Relaxed point defects in Ba2NbN3 (C2/c)

Each is one defect in a periodic cell, named by the atoms that it adds and removes. Nearby atoms may have rearranged, and its site needn't be the most stable one. Unless it was free, the lattice is the bulk crystal's, which may come from another functional.

N in place of one Ba atom (Ba23N37Nb12, charge -5), loosely relaxed in r2SCAN:
72
Lattice="-9.2623 -5.9078 0.0019 -9.2623 5.9078 0.0019 0.3407 0 -13.2737" pbc="T T T"
N -4.523 1.166 -12.617
N -10.48 1.16 -12.54
Ba -10.69 -4.35 -12.41
Ba -7.368 1.39 -12.288
N -8.224 -5.033 -12.173
Ba -13.312 1.392 -12.063
Ba -7.251 -2.592 -11.957
N -9.971 -1.843 -11.664
N -4.005 -1.849 -11.642
Ba -13.665 -2.274 -11.467
Ba -10.488 3.728 -11.53
N -7.101 4.013 -11.523
Nb -10.342 -0.061 -11.072
Nb -4.28 0.002 -11.132
Nb -16.725 -0.129 -10.817
N -2.711 0.722 -10.104
N -15.096 0.8 -9.996
N -12.014 -0.068 -9.921
N -5.828 0.159 -9.871
N -8.956 0.729 -9.867
N -8.851 5.571 -9.419
Nb -13.716 -0.123 -8.856
Nb -7.489 -0.118 -8.808
Nb -1.44 -0.124 -8.785
Ba -10.429 -2.398 -8.581
Ba -4.655 -2.406 -8.573
Ba -7.519 3.374 -8.5
N -7.697 -1.986 -8.367
N -14.168 -1.941 -8.374
N -11.252 4.01 -8.281
Ba -4.392 1.321 -7.67
Ba -10.705 1.36 -7.738
Ba -7.539 -4.677 -7.576
N -10.645 -4.864 -7.265
N -13.542 0.954 -7.301
N -7.375 0.953 -7.219
N -10.41 -1.109 -6.232
N -4.678 -1.035 -6.064
N -7.746 4.795 -5.867
Ba -10.677 4.609 -5.581
Ba -7.581 -1.412 -5.519
Ba -13.953 -1.342 -5.542
N -7.246 -4.054 -5.062
N -10.713 1.928 -5.017
N -4.299 1.893 -4.953
Ba -13.609 2.298 -4.766
Ba -7.694 2.268 -4.781
Ba -10.822 -3.434 -4.631
Nb -10.699 -0.039 -4.625
Nb -4.516 0.016 -4.475
Nb -16.888 0.121 -4.338
N -12.15 -0.869 -3.72
N -3.07 -0.848 -3.399
N -9.198 -0.341 -3.37
N -6.109 -0.247 -3.36
N -0.114 -0.016 -3.356
N -15.391 -0.519 -3.227
Nb -1.753 0.112 -2.239
Nb -7.675 0.175 -2.209
N -13.024 1.856 -2.206
Ba -10.599 2.543 -2.095
Ba -4.809 2.723 -2.034
N -11.444 -3.965 -1.809
Nb -14.309 0.499 -1.773
N -7.733 2.072 -1.8
Ba -4.885 -1.758 -1.185
Ba -10.938 -1.133 -1.215
Ba -17.14 -0.831 -0.876
N -1.489 -0.938 -0.654
N -15.455 1.588 -0.717
N -7.639 -0.795 -0.6
N -13.66 -0.913 -0.504

N in place of one Ba atom (Ba23N37Nb12, charge +2, atomic moments summing to 0.7 μB), loosely relaxed in r2SCAN:
72
Lattice="-9.2623 -5.9078 0.0019 -9.2623 5.9078 0.0019 0.3407 0 -13.2737" pbc="T T T"
N -4.582 0.972 -12.657
N -10.701 1.085 -12.671
N -7.584 -4.906 -12.457
Ba -10.352 -4.568 -12.298
Ba -13.514 1.386 -12.122
Ba -7.292 1.51 -12.12
N -10.012 -1.827 -11.683
N -3.903 -1.861 -11.524
N -6.92 4.048 -11.531
Ba -13.487 -2.392 -11.29
Ba -7.35 -2.441 -11.303
Ba -10.446 3.559 -11.281
Nb -10.413 -0.013 -11.126
Nb -4.267 -0.016 -11.047
Nb -16.576 -0.047 -10.93
N -12.078 0.027 -10.018
N -9.007 0.877 -9.989
N -2.815 0.926 -10.015
N -18.252 0.011 -9.871
N -5.918 0.095 -9.942
N -15.13 0.93 -9.903
Nb -7.587 -0.002 -8.852
Nb -13.703 0.002 -8.838
Nb -1.424 0.014 -8.845
Ba -4.492 -2.357 -8.56
Ba -10.636 -2.339 -8.535
Ba -7.541 3.556 -8.488
N -14.095 -1.831 -8.362
N -7.942 -1.846 -8.395
N -11.068 4.083 -8.381
Ba -10.632 1.375 -7.676
Ba -4.474 1.359 -7.657
Ba -7.593 -4.564 -7.624
N -10.475 -4.816 -7.277
N -13.44 1.066 -7.276
N -7.404 1.056 -7.266
N -4.672 -0.999 -6.061
N -10.871 -1.001 -5.937
N -7.713 4.868 -5.948
Ba -7.584 -1.361 -5.644
Ba -13.736 -1.322 -5.639
Ba -10.588 4.59 -5.646
N -7.086 -4.085 -5.022
N -10.231 1.881 -4.939
N -4.138 1.862 -4.919
Ba -13.715 2.424 -4.883
Ba -7.529 2.321 -4.778
Ba -10.594 -3.533 -4.662
Nb -4.447 0.018 -4.469
Nb -16.789 0.071 -4.399
Nb -10.698 0.116 -4.414
N -3.02 -0.903 -3.381
N -6.18 -0.094 -3.423
N -0.005 -0.011 -3.424
N -15.329 -0.884 -3.279
N -9.218 -0.698 -3.292
N -12.403 0.235 -3.262
Nb -1.619 0.028 -2.264
Nb -7.658 -0.269 -2.228
Nb -14.071 0.144 -2.222
Ba -10.505 2.308 -1.857
Ba -4.847 2.374 -1.932
N -11.449 -4.106 -1.747
N -6.661 -3.132 -1.59
N -7.908 1.466 -1.548
N -14.86 2.082 -1.53
N -7.059 -2.065 -1.05
Ba -10.987 -1.417 -1.073
Ba -4.356 -1.261 -0.911
Ba -7.806 4.886 -0.91
N -13.762 -0.936 -0.737
N -10.638 4.842 -0.681

N in place of one Ba atom (Ba23N37Nb12, charge -2, atomic moments summing to 0.6 μB), loosely relaxed in r2SCAN:
72
Lattice="-9.2623 -5.9078 0.0019 -9.2623 5.9078 0.0019 0.3407 0 -13.2737" pbc="T T T"
N -4.557 1.046 -12.642
N -10.641 1.06 -12.632
N -7.7 -4.875 -12.448
Ba -10.427 -4.582 -12.283
Ba -7.391 1.453 -12.275
Ba -13.524 1.32 -12.242
Ba -7.374 -2.347 -11.576
N -10.114 -1.878 -11.579
N -4.019 -1.888 -11.556
N -6.903 4.083 -11.572
Ba -13.518 -2.397 -11.354
Ba -10.565 3.566 -11.403
Nb -10.446 -0.036 -11.085
Nb -4.308 -0.021 -11.086
Nb -16.616 -0.042 -10.955
N -12.112 0.057 -9.975
N -2.83 0.847 -10.028
N -5.92 0.12 -9.915
N -9.03 0.83 -9.945
N -15.162 0.896 -9.899
N -9.019 5.808 -9.849
Nb -13.751 -0.037 -8.827
Nb -7.587 -0.023 -8.827
Nb -1.465 -0.05 -8.845
Ba -4.619 -2.403 -8.56
Ba -10.612 -2.354 -8.532
Ba -7.549 3.521 -8.525
N -14.126 -1.89 -8.378
N -7.892 -1.872 -8.357
N -11.179 4.043 -8.355
Ba -10.709 1.381 -7.686
Ba -7.634 -4.59 -7.643
Ba -4.474 1.317 -7.638
N -10.526 -4.852 -7.289
N -13.519 1.013 -7.248
N -7.407 1.051 -7.248
N -10.751 -1.062 -6.069
N -4.716 -1.076 -5.994
N -7.782 4.851 -5.99
Ba -13.774 -1.401 -5.595
Ba -7.587 -1.349 -5.553
Ba -10.713 4.604 -5.612
N -7.234 -4.064 -5.058
N -4.086 1.836 -4.925
N -10.462 1.929 -4.946
Ba -13.793 2.349 -4.711
Ba -7.667 2.39 -4.695
Ba -10.611 -3.511 -4.597
Nb -10.712 0.05 -4.501
Nb -4.483 0.006 -4.423
Nb -16.86 0.066 -4.424
N -15.375 -0.803 -3.358
N -12.345 -0.301 -3.436
N -0.07 -0.073 -3.425
N -3.097 -0.906 -3.294
N -9.254 -0.595 -3.338
N -6.125 -0.056 -3.308
Nb -13.917 -0.034 -2.201
Nb -1.664 0.006 -2.213
Nb -7.776 0.129 -2.189
Ba -4.763 2.343 -1.918
Ba -10.777 2.398 -1.932
N -13.445 1.973 -1.779
N -7.97 2.011 -1.766
N -11.368 -4.09 -1.734
N -14.803 1.793 -1.542
Ba -10.733 -1.432 -1.09
Ba -4.887 -1.423 -1.048
Ba -7.753 4.898 -0.988
N -13.7 -1.095 -0.666
N -7.674 -0.821 -0.562
N -10.602 4.874 -0.623

N in place of one Ba atom (Ba23N37Nb12, charge -4, atomic moments summing to 0.7 μB), relaxed in r2SCAN:
72
Lattice="-9.2623 -5.9078 0.0019 -9.2623 5.9078 0.0019 0.3407 0 -13.2737" pbc="T T T"
N -10.512 1.109 -12.592
N -4.544 1.1 -12.64
N -7.943 -4.888 -12.307
Ba -10.529 -4.502 -12.31
Ba -13.435 1.326 -12.326
Ba -7.386 1.45 -12.305
Ba -7.325 -2.405 -11.669
N -10.039 -1.854 -11.59
N -4.005 -1.867 -11.603
N -6.957 4.095 -11.575
Ba -13.566 -2.34 -11.421
Ba -10.56 3.62 -11.447
Nb -10.394 -0.029 -11.069
Nb -4.305 -0.013 -11.116
Nb -16.658 -0.049 -10.891
N -12.068 0.007 -9.957
N -2.809 0.802 -10.038
N -5.898 0.104 -9.913
N -9.006 0.827 -9.895
N -15.147 0.927 -9.943
N -8.969 5.726 -9.676
Nb -13.748 -0.039 -8.869
Nb -7.558 -0.052 -8.817
Nb -1.468 -0.07 -8.806
Ba -4.622 -2.399 -8.569
Ba -10.577 -2.356 -8.532
Ba -7.576 3.489 -8.493
N -14.175 -1.877 -8.404
N -7.867 -1.9 -8.34
N -11.201 4.03 -8.317
Ba -4.466 1.342 -7.66
Ba -10.712 1.373 -7.685
Ba -7.603 -4.612 -7.609
N -10.576 -4.843 -7.263
N -13.51 1.011 -7.298
N -7.371 1.016 -7.237
N -10.726 -1.087 -6.096
N -4.691 -1.043 -6.04
N -7.813 4.848 -5.977
Ba -13.788 -1.354 -5.59
Ba -10.691 4.599 -5.585
Ba -7.597 -1.385 -5.537
N -7.181 -4.083 -5.051
N -10.461 1.941 -4.97
N -4.166 1.866 -4.932
Ba -13.692 2.344 -4.669
Ba -7.621 2.395 -4.691
Ba -10.673 -3.5 -4.607
Nb -4.502 0.013 -4.454
Nb -10.726 0.051 -4.512
Nb -16.844 0.056 -4.394
N -12.382 -0.247 -3.543
N -15.374 -0.851 -3.386
N -6.144 -0.169 -3.361
N -0.08 -0.06 -3.407
N -3.093 -0.858 -3.333
N -9.277 -0.584 -3.313
Nb -7.751 0.096 -2.201
Nb -1.688 0.051 -2.217
Nb -14.027 0.124 -2.092
Ba -4.808 2.434 -1.951
Ba -10.661 2.468 -1.962
N -13.126 1.956 -1.924
N -11.374 -4.033 -1.772
N -7.852 1.982 -1.797
N -15.281 1.34 -1.188
Ba -4.901 -1.613 -1.14
Ba -10.83 -1.333 -1.112
Ba -17.025 -0.838 -0.952
N -13.594 -1.116 -0.648
N -7.624 -0.831 -0.565
N -10.667 4.944 -0.611

N in place of one Nb atom (Ba24N37Nb11, charge +2), loosely relaxed in r2SCAN:
72
Lattice="-9.2623 -5.9078 0.0019 -9.2623 5.9078 0.0019 0.3407 0 -13.2737" pbc="T T T"
N -7.579 -4.794 -12.604
N -10.542 1.059 -12.558
N -4.475 1.069 -12.573
Ba -7.36 1.465 -12.395
Ba -10.519 -4.58 -12.214
Ba -13.489 1.328 -12.237
N -4.174 -1.818 -11.478
N -6.982 4.115 -11.496
Ba -13.552 -2.308 -11.373
Ba -7.35 -2.245 -11.358
N -10.135 -1.839 -11.429
Ba -10.591 3.611 -11.373
Nb -10.304 0.007 -10.982
Nb -4.499 0.01 -10.987
Nb -16.612 0.052 -11.03
N -8.607 0.824 -10.07
N -6.272 0.215 -9.964
N -9.008 -5.82 -9.91
N -11.964 0.202 -9.853
N -2.958 0.67 -9.86
N -15.148 0.864 -9.909
N -7.542 0.234 -9.317
Nb -1.396 -0.066 -8.798
Nb -13.677 0.011 -8.815
Ba -7.541 3.45 -8.732
Ba -10.949 -2.408 -8.522
Ba -4.294 -2.427 -8.507
N -13.918 -1.881 -8.395
N -7.915 -0.869 -8.406
N -10.882 3.971 -8.339
N -7.528 0.544 -7.885
Ba -4.628 1.235 -7.657
Ba -7.581 -4.649 -7.592
Ba -10.417 1.173 -7.648
N -10.444 -4.89 -7.234
N -13.554 1.031 -7.211
N -10.772 -1.126 -5.995
N -4.706 -1.075 -6.03
N -7.676 4.89 -6.023
Ba -7.524 -1.374 -5.643
Ba -13.695 -1.34 -5.614
Ba -10.56 4.477 -5.604
N -7.233 -4.014 -4.903
N -10.079 1.754 -4.941
N -4.243 1.832 -4.935
Ba -10.68 -3.601 -4.692
Ba -13.743 2.344 -4.697
Ba -7.465 2.445 -4.492
Nb -16.795 0.034 -4.421
Nb -10.567 -0.048 -4.418
Nb -4.472 -0.024 -4.442
N -6.146 -0.177 -3.372
N -9.186 -0.992 -3.298
N -15.356 -0.816 -3.303
N -3.008 -0.844 -3.325
N -12.235 -0.056 -3.309
N -9.178 5.774 -3.301
Nb -13.892 0.02 -2.19
Nb -7.771 -0.041 -2.233
Nb -1.575 -0.008 -2.185
Ba -7.723 -3.543 -1.898
Ba -10.821 2.345 -1.937
Ba -4.587 2.354 -1.896
N -8.09 1.842 -1.843
N -11.187 -4.076 -1.698
N -14.213 1.857 -1.689
Ba -10.823 -1.353 -0.953
Ba -4.68 -1.322 -0.972
Ba -7.746 4.623 -0.979
N -13.682 -1.057 -0.616
N -7.544 -1.04 -0.616
N -10.67 4.832 -0.595

N in place of one Nb atom (Ba24N37Nb11, charge +4), loosely relaxed in r2SCAN:
72
Lattice="-9.2623 -5.9078 0.0019 -9.2623 5.9078 0.0019 0.3407 0 -13.2737" pbc="T T T"
N -7.572 -4.822 -12.645
N -10.485 1.007 -12.58
N -4.461 1.046 -12.648
Ba -7.405 1.468 -12.485
Ba -10.508 -4.581 -12.286
Ba -13.479 1.292 -12.3
Ba -7.346 -2.305 -11.473
N -4.158 -1.827 -11.505
N -6.982 4.117 -11.519
Ba -13.564 -2.321 -11.439
N -10.124 -1.849 -11.4
Ba -10.604 3.604 -11.408
Nb -16.618 0.048 -11.055
Nb -4.452 0.015 -11.072
Nb -10.276 0.002 -10.99
N -6.342 0.229 -10.17
N -8.56 0.8 -10.012
N -9.018 -5.817 -9.939
N -11.952 0.195 -9.899
N -2.945 0.717 -9.93
N -15.173 0.87 -9.902
N -7.316 0.922 -9.653
Nb -13.669 0.007 -8.866
Nb -1.412 -0.05 -8.845
Ba -7.535 3.638 -8.696
Ba -11.05 -2.441 -8.574
Ba -4.315 -2.434 -8.549
N -13.916 -1.881 -8.427
N -10.943 3.996 -8.379
Ba -4.559 1.263 -7.696
Ba -10.619 1.284 -7.618
Ba -7.594 -4.706 -7.541
N -10.495 -4.879 -7.268
N -13.439 1.016 -7.265
N -7.572 1.181 -7.189
N -7.413 0.064 -7.139
N -10.636 -1.171 -6.059
N -4.893 -1.093 -6.105
N -7.672 4.824 -6.025
Ba -13.747 -1.359 -5.652
Ba -10.525 4.483 -5.637
Ba -7.587 -1.765 -5.261
N -4.335 1.796 -4.995
N -7.024 -4.201 -4.858
N -10.166 1.736 -4.916
Ba -10.838 -3.647 -4.707
Ba -13.598 2.303 -4.693
Nb -10.573 -0.1 -4.453
Nb -4.554 -0.063 -4.509
Nb -16.759 -0.084 -4.379
Ba -7.489 2.401 -4.448
N -3.027 -0.848 -3.454
N -12.274 -0.18 -3.405
N -15.381 -1.005 -3.262
N -9.227 -1.001 -3.252
N -6.16 -0.257 -3.346
N -9.183 5.759 -3.314
Nb -13.903 -0.067 -2.234
Nb -7.786 -0.079 -2.206
Nb -1.608 -0.049 -2.243
Ba -10.833 2.291 -1.96
Ba -7.716 -3.641 -1.861
Ba -4.623 2.329 -1.947
N -11.211 -4.122 -1.76
N -14.197 1.781 -1.752
N -8.095 1.801 -1.827
Ba -10.845 -1.421 -0.971
Ba -4.666 -1.376 -1.041
Ba -7.799 4.577 -0.979
N -10.717 4.788 -0.652
N -13.642 -1.087 -0.64
N -7.55 -1.081 -0.604

N in place of one Nb atom (Ba24N37Nb11, charge -2), loosely relaxed in r2SCAN:
72
Lattice="-9.2623 -5.9078 0.0019 -9.2623 5.9078 0.0019 0.3407 0 -13.2737" pbc="T T T"
N -4.181 1.128 -12.862
N -10.854 1.155 -12.783
N -7.529 -4.772 -12.602
Ba -7.441 1.446 -12.309
Ba -10.381 -4.444 -12.222
Ba -13.658 1.414 -12.244
N -7.018 4.098 -11.572
N -4.309 -1.779 -11.455
N -10.044 -1.726 -11.457
Ba -13.619 -2.366 -11.387
Ba -10.578 3.608 -11.346
Nb -4.254 0.186 -11.162
Ba -7.343 -1.92 -11.05
Nb -10.522 0.172 -11.13
Nb -16.628 0.026 -11.044
N -5.816 0.845 -10.304
N -9.241 1.246 -10.196
N -9.021 -5.809 -9.964
N -2.742 0.892 -9.969
N -12.146 0.182 -9.938
N -15.209 0.821 -9.889
Ba -7.402 2.917 -8.96
Nb -13.749 -0.05 -8.814
Nb -1.386 -0.016 -8.831
Ba -10.877 -2.369 -8.607
Ba -4.522 -2.376 -8.554
N -13.887 -1.947 -8.382
N -11.069 4.058 -8.359
N -7.456 -1.7 -8.188
N -6.844 -0.534 -7.957
Ba -10.579 1.278 -7.754
Ba -4.559 1.099 -7.719
Ba -7.597 -4.639 -7.626
N -10.41 -4.843 -7.251
N -7.398 0.498 -7.342
N -13.554 0.99 -7.215
N -10.831 -1.13 -5.99
N -7.729 4.765 -5.986
N -4.58 -1.163 -5.927
Ba -13.726 -1.429 -5.649
Ba -10.642 4.51 -5.641
Ba -7.587 -1.499 -5.452
N -10.233 1.82 -4.978
N -4.122 1.796 -4.951
N -7.204 -4.124 -4.914
Ba -7.547 2.283 -4.779
Ba -10.669 -3.613 -4.742
Ba -13.751 2.274 -4.744
Nb -10.638 -0.004 -4.455
Nb -16.799 -0.061 -4.418
Nb -4.446 -0.038 -4.406
N -15.347 -0.901 -3.325
N -9.229 -0.849 -3.296
N -12.286 -0.055 -3.332
N -6.138 -0.137 -3.341
N -9.182 5.732 -3.298
N -3.016 -0.835 -3.243
Nb -13.944 0.017 -2.209
Nb -7.778 0.046 -2.222
Nb -1.547 0.021 -2.169
Ba -10.852 2.409 -1.943
Ba -4.567 2.377 -1.943
N -11.046 -4.003 -1.77
Ba -7.797 -3.523 -1.804
N -8.111 1.914 -1.843
N -14.353 1.848 -1.745
Ba -10.847 -1.288 -0.982
Ba -4.72 -1.328 -0.975
Ba -7.724 4.573 -0.999
N -13.749 -1.06 -0.649
N -7.569 -0.955 -0.615
N -10.579 4.878 -0.589

N in place of one Nb atom (Ba24N37Nb11, charge -4), loosely relaxed in r2SCAN:
72
Lattice="-9.2623 -5.9078 0.0019 -9.2623 5.9078 0.0019 0.3407 0 -13.2737" pbc="T T T"
N -4.202 1.109 -12.882
N -10.929 1.172 -12.821
N -7.518 -4.905 -12.668
Ba -7.316 1.421 -12.449
Ba -10.273 -4.403 -12.21
Ba -13.719 1.483 -12.215
N -6.973 4.055 -11.613
N -10.186 -1.688 -11.498
Ba -13.509 -2.352 -11.374
N -4.186 -1.778 -11.393
Ba -10.508 3.59 -11.394
Nb -10.569 0.204 -11.163
Nb -4.192 0.184 -11.171
Nb -16.593 -0.03 -11.07
Ba -7.484 -1.342 -10.463
N -9.085 1.151 -10.379
N -5.745 0.844 -10.286
N -8.988 -5.861 -9.988
N -2.686 0.891 -10
N -12.134 0.36 -9.897
N -15.178 0.759 -9.902
Ba -7.373 2.862 -9.041
Nb -1.35 -0.063 -8.86
Nb -13.724 -0.063 -8.796
Ba -4.235 -2.526 -8.604
Ba -10.783 -2.407 -8.473
N -13.857 -1.965 -8.409
N -11.001 3.994 -8.41
N -8.504 -1.255 -8.023
N -7.41 -0.344 -7.969
Ba -10.277 1.032 -7.718
Ba -4.627 1.046 -7.732
Ba -7.553 -4.775 -7.581
N -10.372 -4.95 -7.257
N -13.709 0.962 -7.178
N -7.497 0.762 -7.096
N -4.538 -1.194 -5.979
N -7.737 4.804 -5.967
N -11.074 -1.126 -5.923
Ba -10.588 4.472 -5.679
Ba -13.733 -1.478 -5.645
Ba -7.433 -1.486 -5.603
N -10.35 1.795 -4.972
N -4.008 1.767 -4.981
N -7.142 -4.156 -4.869
Ba -7.582 2.21 -4.914
Ba -10.557 -3.596 -4.778
Ba -13.69 2.238 -4.749
Nb -16.767 -0.075 -4.377
Nb -10.667 -0.036 -4.427
Nb -4.397 -0.047 -4.443
N -9.179 -0.944 -3.397
N -15.302 -0.942 -3.304
N -2.99 -0.867 -3.259
N -6.043 -0.078 -3.31
N -9.16 5.763 -3.264
N -12.249 -0.049 -3.208
Nb -7.772 0.033 -2.321
Nb -13.942 0.014 -2.162
Nb -1.544 0.03 -2.172
Ba -10.896 2.411 -1.981
Ba -4.529 2.381 -1.988
N -8.195 1.873 -1.881
N -11.051 -3.993 -1.771
Ba -7.791 -3.528 -1.803
N -14.365 1.857 -1.721
Ba -10.819 -1.267 -0.981
Ba -4.748 -1.32 -1.006
Ba -7.729 4.548 -1.026
N -7.557 -0.952 -0.719
N -13.758 -1.077 -0.614
N -10.582 4.888 -0.595

N in place of one Nb atom (Ba24N37Nb11, charge +3, atomic moments summing to 0.6 μB), loosely relaxed in r2SCAN:
72
Lattice="-9.2623 -5.9078 0.0019 -9.2623 5.9078 0.0019 0.3407 0 -13.2737" pbc="T T T"
N -7.565 -4.848 -12.68
N -4.403 1.04 -12.655
N -10.464 0.974 -12.541
Ba -7.394 1.429 -12.474
Ba -10.512 -4.601 -12.285
Ba -13.445 1.296 -12.283
Ba -7.362 -2.332 -11.478
N -4.052 -1.85 -11.525
N -7.031 4.088 -11.543
Ba -13.596 -2.339 -11.431
N -10.14 -1.891 -11.393
Ba -10.536 3.594 -11.416
Nb -16.625 0.032 -11.084
Nb -4.398 -0.016 -11.086
Nb -10.257 -0.042 -10.956
N -6.312 0.095 -10.275
N -9.035 -5.792 -9.982
N -8.506 0.679 -9.995
N -11.934 0.177 -9.866
N -2.98 0.739 -9.87
N -15.158 0.837 -9.946
N -7.25 0.774 -9.647
Nb -13.672 0 -8.857
Nb -1.403 -0.037 -8.843
Ba -7.573 3.645 -8.699
Ba -4.227 -2.445 -8.553
Ba -11.142 -2.494 -8.544
N -13.92 -1.887 -8.437
N -10.873 3.996 -8.389
Ba -4.864 1.193 -7.713
Ba -7.571 -4.673 -7.562
Ba -10.545 1.215 -7.577
N -10.391 -4.887 -7.276
N -13.501 1.016 -7.257
N -7.711 0.431 -7.1
N -7.704 1.599 -6.984
N -4.791 -1.136 -6.09
N -10.753 -1.17 -6.031
N -7.655 4.9 -6.047
Ba -13.757 -1.396 -5.657
Ba -10.525 4.488 -5.638
Ba -7.56 -1.632 -5.404
N -4.269 1.787 -5.03
N -7.092 -4.111 -4.861
N -10.305 1.741 -4.837
Ba -10.781 -3.654 -4.739
Ba -13.601 2.291 -4.71
Nb -4.515 -0.059 -4.523
Nb -10.604 -0.124 -4.418
Nb -16.758 -0.023 -4.406
Ba -7.533 2.471 -4.398
N -3.016 -0.838 -3.422
N -6.149 -0.214 -3.379
N -15.382 -0.953 -3.28
N -9.191 -1.024 -3.286
N -12.265 -0.269 -3.33
N -9.173 5.732 -3.334
Nb -13.902 -0.077 -2.211
Nb -7.772 -0.091 -2.23
Nb -1.58 -0.049 -2.244
Ba -10.863 2.282 -1.956
Ba -4.572 2.312 -1.96
Ba -7.7 -3.621 -1.907
N -11.17 -4.114 -1.76
N -8.128 1.774 -1.817
N -14.144 1.785 -1.743
Ba -4.648 -1.389 -1.053
Ba -10.83 -1.418 -0.968
Ba -7.784 4.56 -0.995
N -10.689 4.782 -0.658
N -13.671 -1.108 -0.615
N -7.525 -1.11 -0.63

N in place of one Nb atom (Ba24N37Nb11, charge -1, atomic moments summing to 0.6 μB), loosely relaxed in r2SCAN:
72
Lattice="-9.2623 -5.9078 0.0019 -9.2623 5.9078 0.0019 0.3407 0 -13.2737" pbc="T T T"
N -10.82 1.142 -12.761
N -4.255 1.128 -12.819
N -7.544 -4.764 -12.593
Ba -13.618 1.38 -12.274
Ba -10.37 -4.463 -12.24
Ba -7.386 1.425 -12.247
N -4.201 -1.827 -11.478
N -6.955 4.109 -11.549
Ba -13.558 -2.366 -11.386
N -10.005 -1.745 -11.437
Ba -10.564 3.591 -11.366
Ba -7.296 -2.032 -11.177
Nb -4.231 0.135 -11.146
Nb -10.484 0.161 -11.11
Nb -16.608 0.036 -11.039
N -5.799 0.673 -10.208
N -9.235 1.265 -10.157
N -2.728 0.898 -9.97
N -8.989 -5.875 -9.934
N -12.14 0.156 -9.948
N -15.21 0.879 -9.883
Ba -7.48 3.094 -8.934
Nb -13.751 -0.035 -8.833
Nb -1.383 -0.021 -8.836
Ba -10.842 -2.358 -8.626
Ba -4.486 -2.396 -8.599
N -13.949 -1.933 -8.395
N -11.097 4.062 -8.348
N -7.599 -1.631 -8.227
N -7.195 -0.454 -7.985
Ba -4.556 1.198 -7.767
Ba -10.606 1.31 -7.75
Ba -7.605 -4.674 -7.603
N -7.545 0.57 -7.352
N -10.422 -4.835 -7.262
N -13.524 1.003 -7.236
N -10.775 -1.124 -6.01
N -4.702 -1.116 -5.99
N -7.708 4.794 -5.991
Ba -13.723 -1.401 -5.651
Ba -10.591 4.502 -5.636
Ba -7.565 -1.519 -5.401
N -10.214 1.816 -4.952
N -4.184 1.813 -4.976
N -7.168 -4.114 -4.902
Ba -10.711 -3.607 -4.744
Ba -13.711 2.303 -4.74
Ba -7.541 2.343 -4.669
Nb -10.615 -0.014 -4.454
Nb -16.783 -0.048 -4.406
Nb -4.476 -0.026 -4.444
N -12.28 -0.069 -3.358
N -15.354 -0.931 -3.317
N -9.208 -0.846 -3.272
N -3.006 -0.829 -3.325
N -6.135 -0.139 -3.332
N -9.171 5.747 -3.306
Nb -13.933 -0.003 -2.225
Nb -7.759 0.037 -2.18
Nb -1.555 0.014 -2.199
Ba -10.814 2.385 -1.918
Ba -4.577 2.365 -1.927
N -11.074 -4.022 -1.778
Ba -7.769 -3.542 -1.819
N -14.329 1.83 -1.762
N -8.076 1.907 -1.801
Ba -10.847 -1.303 -0.966
Ba -4.689 -1.342 -0.993
Ba -7.74 4.567 -0.987
N -13.724 -1.066 -0.657
N -7.549 -0.996 -0.591
N -10.619 4.87 -0.614

N in place of one Nb atom (Ba24N37Nb11, charge -3, atomic moments summing to 0.6 μB), loosely relaxed in r2SCAN:
72
Lattice="-9.2623 -5.9078 0.0019 -9.2623 5.9078 0.0019 0.3407 0 -13.2737" pbc="T T T"
N -4.179 1.117 -12.88
N -10.904 1.173 -12.815
N -7.521 -4.891 -12.659
Ba -7.342 1.44 -12.435
Ba -10.283 -4.407 -12.211
Ba -13.709 1.476 -12.215
N -6.984 4.058 -11.61
N -10.131 -1.688 -11.48
Ba -13.54 -2.35 -11.382
N -4.22 -1.767 -11.39
Ba -10.518 3.6 -11.388
Nb -10.548 0.202 -11.158
Nb -4.197 0.193 -11.168
Nb -16.6 -0.025 -11.068
Ba -7.438 -1.404 -10.556
N -5.756 0.858 -10.297
N -9.09 1.151 -10.339
N -8.99 -5.874 -9.975
N -2.688 0.89 -9.987
N -12.112 0.324 -9.886
N -15.17 0.742 -9.904
Ba -7.389 2.903 -9.03
Nb -13.713 -0.069 -8.795
Nb -1.353 -0.059 -8.847
Ba -4.266 -2.506 -8.584
Ba -10.782 -2.404 -8.51
N -13.834 -1.97 -8.398
N -11.017 4.001 -8.383
N -8.39 -1.301 -8.041
N -7.361 -0.376 -7.983
Ba -10.332 1.064 -7.723
Ba -4.624 1.067 -7.747
Ba -7.55 -4.789 -7.592
N -10.361 -4.929 -7.253
N -7.487 0.719 -7.153
N -13.685 0.963 -7.181
N -4.582 -1.188 -5.98
N -7.735 4.778 -5.971
N -11.007 -1.134 -5.933
Ba -10.609 4.477 -5.662
Ba -13.722 -1.467 -5.64
Ba -7.492 -1.514 -5.544
N -10.321 1.797 -4.984
N -4.038 1.769 -4.989
N -7.179 -4.155 -4.893
Ba -7.58 2.212 -4.901
Ba -10.593 -3.604 -4.758
Ba -13.714 2.245 -4.746
Nb -16.782 -0.079 -4.388
Nb -10.66 -0.03 -4.428
Nb -4.413 -0.047 -4.447
N -9.188 -0.927 -3.373
N -15.312 -0.915 -3.31
N -2.998 -0.852 -3.267
N -6.073 -0.093 -3.345
N -9.171 5.742 -3.276
N -12.257 -0.054 -3.236
Nb -7.771 0.039 -2.305
Nb -13.94 0.02 -2.169
Nb -1.548 0.027 -2.172
Ba -10.884 2.414 -1.976
Ba -4.528 2.381 -1.978
N -8.175 1.885 -1.888
N -11.044 -3.995 -1.774
Ba -7.791 -3.52 -1.776
N -14.359 1.86 -1.723
Ba -10.82 -1.271 -0.973
Ba -4.739 -1.318 -0.998
Ba -7.726 4.555 -1.026
N -7.547 -0.94 -0.7
N -13.756 -1.071 -0.621
N -10.592 4.882 -0.596
